Relaxed structures: Fm-3m Au(110) on Pmn21 Cu2CdSiS4(010)

8 cells of Au(110) on 2 of Cu2CdSiS4(010), with [1-12] along [101]; the film is strained by +1.8% and −3.1% in the plane and +1.3% along its normal. The learned potential PET-MAD placed the film on the substrate, for up to three pairs of terminations. DFT then relaxed up to 6 Å on each side of the interface, with the rest of the substrate held and the rest of the film rigid, and the same atoms of each slab alone.

The interface (Au64Cd16Cu32S64Si16), relaxed in r2SCAN+rVV10:
192
Lattice="6.2235 7.5793 0 -6.2235 7.5793 0 0 0 50.4" pbc="T T F"
S 0.816 1.709 7.228
S 0.82 5.879 7.226
S 0.816 9.288 7.228
S 0.82 13.458 7.226
Cu -3.327 5.731 7.973
Cu 2.896 5.731 7.973
S -2.082 7.578 7.976
S 4.141 7.578 7.976
Cu -3.327 9.424 7.967
Cu 2.896 9.424 7.967
Si -6.158 7.583 8.247
Si 0.065 7.583 8.247
Cd 0.116 3.796 8.481
Cd 0.116 11.375 8.481
S -2.46 3.788 8.636
S -2.46 11.368 8.636
S -5.641 7.584 10.354
Cd -3.089 7.58 10.385
S 0.582 7.584 10.354
Cd 3.135 7.58 10.385
Si -3.068 3.791 10.693
Si -3.068 11.37 10.693
S 1.025 3.792 10.862
S 1.025 11.371 10.862
Cu 0.011 1.859 11.543
Cu 0.01 5.727 11.541
Cu 0.011 9.439 11.543
Cu 0.01 13.307 11.541
S -2.263 5.515 11.671
S 3.96 5.515 11.671
S -2.263 9.648 11.673
S 3.961 9.648 11.673
S 0.84 1.698 13.694
S 0.84 5.881 13.694
S 0.84 9.278 13.694
S 0.84 13.46 13.694
Cu -3.114 5.668 13.803
Cu 3.109 5.668 13.803
Cu -3.114 9.49 13.803
Cu 3.109 9.49 13.803
S -2.09 7.579 14.534
S 4.133 7.579 14.534
Si -6.181 7.579 14.719
Si 0.042 7.579 14.719
Cd 0.019 3.79 14.907
Cd 0.019 11.369 14.907
S -2.517 3.79 14.978
S -2.517 11.369 14.978
S -5.629 7.579 16.788
S 0.595 7.579 16.788
Cd -3.093 7.579 16.859
Cd 3.13 7.579 16.859
Si -3.07 3.79 17.047
Si -3.07 11.369 17.047
S 1.022 3.79 17.232
S 1.022 11.369 17.232
Cu -0.003 1.879 17.963
Cu -0.003 5.7 17.963
Cu -0.003 9.458 17.963
Cu -0.003 13.28 17.963
S -2.271 5.488 18.072
S 3.952 5.488 18.072
S -2.271 9.67 18.072
S 3.952 9.67 18.072
S 0.84 1.698 20.109
S 0.84 5.881 20.109
S 0.84 9.278 20.109
S 0.84 13.46 20.109
Cu -3.114 5.668 20.218
Cu 3.109 5.668 20.218
Cu -3.114 9.49 20.218
Cu 3.109 9.49 20.218
S -2.09 7.579 20.949
S 4.133 7.579 20.949
Si -6.181 7.579 21.134
Si 0.042 7.579 21.134
Cd 0.019 3.79 21.322
Cd 0.019 11.369 21.322
S -2.517 3.79 21.393
S -2.517 11.369 21.393
S -5.629 7.579 23.203
S 0.595 7.579 23.203
Cd -3.093 7.579 23.274
Cd 3.13 7.579 23.274
Si -3.07 3.79 23.462
Si -3.07 11.369 23.462
S 1.022 3.79 23.647
S 1.022 11.369 23.647
Cu -0.003 1.879 24.378
Cu -0.003 5.7 24.378
Cu -0.003 9.458 24.378
Cu -0.003 13.28 24.378
S -2.271 5.488 24.487
S 3.952 5.488 24.487
S -2.271 9.67 24.487
S 3.952 9.67 24.487
S 0.832 1.727 26.517
S 0.805 5.896 26.542
S 0.793 9.313 26.538
S 0.847 13.471 26.515
Cu -3.109 5.696 26.63
Cu 3.074 5.679 26.614
Cu -3.124 9.428 26.614
Cu 3.062 9.491 26.606
S 4.143 7.591 27.254
Si -6.177 7.598 27.541
S -2.136 7.574 27.489
Si -0.002 7.606 27.552
S -2.573 11.354 27.729
Cd -0.04 11.431 27.748
S -2.533 3.775 27.765
Cd 0.012 3.792 27.771
S -5.68 7.525 29.608
Cd 3.149 7.491 29.561
S 0.641 7.639 29.614
Si 3.171 11.282 29.835
Si -3.046 11.389 29.817
Cd -3.194 7.455 29.862
S 1.041 3.956 30.123
S 1.032 11.315 30.061
Cu 0.107 1.972 30.511
S 4.232 5.477 30.613
S 4.062 9.544 30.735
Cu -0.069 5.901 30.845
S -2.346 9.667 30.833
S -2.283 5.347 30.938
Cu -0.05 9.44 30.862
Cu 0.247 12.495 31.855
Au -0.302 7.695 32.905
Au 1.023 2.082 33.018
Au 4.133 5.862 33.029
Au -4.555 6.932 32.967
Au 3.309 8.876 32.98
Au -1.188 10.503 33.036
Au 0.44 4.917 33.138
Au 2.571 11.784 33.069
Au -1.289 3.148 34.4
Au 2.681 3.884 34.428
Au -1.983 5.98 34.411
Au 1.924 6.895 34.393
Au 5.627 7.848 34.371
Au -2.815 8.649 34.353
Au 1.088 9.74 34.388
Au 0.23 12.551 34.465
Au 1.039 2.104 35.921
Au 4.157 5.913 35.882
Au -4.405 6.868 35.916
Au -0.443 7.825 35.896
Au 3.389 8.808 35.877
Au -1.274 10.602 35.917
Au 2.636 11.649 35.925
Au 0.338 4.972 35.957
Au -1.274 3.08 37.367
Au 2.634 4.019 37.37
Au -2.029 5.937 37.357
Au 1.862 6.885 37.363
Au 5.71 7.812 37.35
Au -2.831 8.749 37.35
Au 1.07 9.724 37.358
Au 0.271 12.553 37.361
Au 1.064 2.135 38.837
Au 0.286 4.977 38.837
Au 4.175 5.924 38.837
Au -4.382 6.872 38.837
Au -0.492 7.819 38.837
Au 3.397 8.767 38.837
Au -1.27 10.661 38.837
Au 2.619 11.609 38.837
Au -1.271 3.081 40.282
Au 2.618 4.028 40.282
Au -2.049 5.923 40.282
Au 1.841 6.87 40.282
Au 5.73 7.818 40.282
Au -2.827 8.765 40.282
Au 1.063 9.713 40.282
Au 0.285 12.555 40.282
Au 1.064 2.132 41.858
Au 0.287 4.974 41.858
Au 4.176 5.921 41.858
Au -4.381 6.869 41.858
Au -0.491 7.816 41.858
Au 3.398 8.764 41.858
Au -1.269 10.659 41.858
Au 2.62 11.606 41.858
Au -1.267 3.081 43.164
Au 2.622 4.028 43.164
Au -2.045 5.923 43.164
Au 1.845 6.871 43.164
Au 5.734 7.818 43.164
Au -2.823 8.765 43.164
Au 1.067 9.713 43.164
Au 0.289 12.555 43.164

The strained slab of Fm-3m Au(110) alone (Au64), relaxed in r2SCAN+rVV10:
64
Lattice="6.2235 7.5793 0 -6.2235 7.5793 0 0 0 24" pbc="T T F"
Au 1.058 2.142 6.976
Au 0.28 4.985 6.976
Au 4.17 5.932 6.976
Au -4.388 6.879 6.976
Au -0.498 7.827 6.976
Au 3.392 8.774 6.976
Au -1.276 10.669 6.976
Au 2.614 11.617 6.976
Au -1.276 3.09 8.266
Au 2.614 4.037 8.266
Au -2.054 5.932 8.266
Au 1.836 6.879 8.266
Au 5.726 7.827 8.266
Au -2.832 8.774 8.266
Au 1.058 9.722 8.266
Au 0.28 12.564 8.266
Au 1.058 2.142 9.838
Au 0.28 4.984 9.838
Au 4.169 5.931 9.838
Au -4.388 6.879 9.838
Au -0.498 7.826 9.838
Au 3.391 8.774 9.838
Au -1.276 10.669 9.838
Au 2.613 11.616 9.838
Au -1.276 3.089 11.256
Au 2.613 4.036 11.256
Au -2.054 5.931 11.256
Au 1.836 6.879 11.256
Au 5.725 7.826 11.256
Au -2.832 8.773 11.256
Au 1.058 9.721 11.256
Au 0.28 12.563 11.256
Au 1.058 2.141 12.749
Au 0.28 4.983 12.749
Au 4.169 5.931 12.749
Au -4.388 6.878 12.749
Au -0.498 7.825 12.749
Au 3.391 8.773 12.749
Au -1.276 10.668 12.749
Au 2.613 11.615 12.749
Au -1.277 3.087 14.194
Au 2.612 4.035 14.194
Au -2.055 5.929 14.194
Au 1.835 6.877 14.194
Au 5.724 7.824 14.194
Au -2.833 8.772 14.194
Au 1.057 9.719 14.194
Au 0.279 12.561 14.194
Au 1.058 2.138 15.77
Au 0.281 4.981 15.77
Au 4.17 5.928 15.77
Au -4.387 6.875 15.77
Au -0.497 7.823 15.77
Au 3.392 8.77 15.77
Au -1.275 10.665 15.77
Au 2.614 11.612 15.77
Au -1.273 3.087 17.076
Au 2.616 4.035 17.076
Au -2.051 5.93 17.076
Au 1.839 6.877 17.076
Au 5.728 7.824 17.076
Au -2.829 8.772 17.076
Au 1.061 9.719 17.076
Au 0.283 12.562 17.076
